Relaxed surfaces of Al2Pd2O7 (C2/m)

Miller indices refer to the conventional cell with roughly a = 11.5 Å, b = 3.0 Å, c = 15.5 Å, beta = 92.0°. A slab's termination, or an adsorbate's site, needn't be the most stable one. Unless it was free, the lattice is the bulk crystal's, which may come from another functional.

A (100) slab (8 Al, 28 O and 8 Pd atoms), relaxed in r2SCAN with the first 18 atoms held:
44
Lattice="2.9941 0 0 0 15.5543 0 0 0 26.3758" pbc="T T F"
Pd 1.497 11.806 10.818
O 1.497 4.702 10.914
Al 1.497 1.157 11.075
O 0 7.333 11.244
O 0 15.399 11.352
O 1.497 9.943 11.586
O 0 12.452 11.971
Al 0 14.111 12.605
O 1.497 1.65 12.882
O 1.497 14.324 13.494
Al 0 1.864 13.77
O 0 3.523 14.405
O 1.497 6.031 14.789
O 0 0.575 15.024
O 0 8.641 15.131
Al 1.497 14.818 15.301
O 1.497 11.272 15.462
Pd 1.497 4.168 15.558
O 0 1.355 7.164
Al 1.497 1.597 7.89
O 1.497 3.247 8.688
O 0 5.792 9.051
O 1.497 0.3 9.273
O 1.497 8.429 9.394
Al 0 14.682 9.65
O 0 11.063 9.728
Pd 0 3.919 9.811
O 1.497 13.563 9.82
Pd 1.497 6.551 10.146
Pd 0 9.182 10.487
O 0 2.155 10.699
O 0 13.82 15.677
Pd 0 6.792 15.888
Pd 1.497 9.424 16.23
O 1.497 2.411 16.556
O 0 4.911 16.648
Pd 0 12.055 16.564
Al 0 1.293 16.726
O 1.497 7.545 16.982
O 1.497 0.121 17.102
O 0 10.182 17.325
O 1.497 12.727 17.687
Al 1.497 14.377 18.486
O 0 14.62 19.212
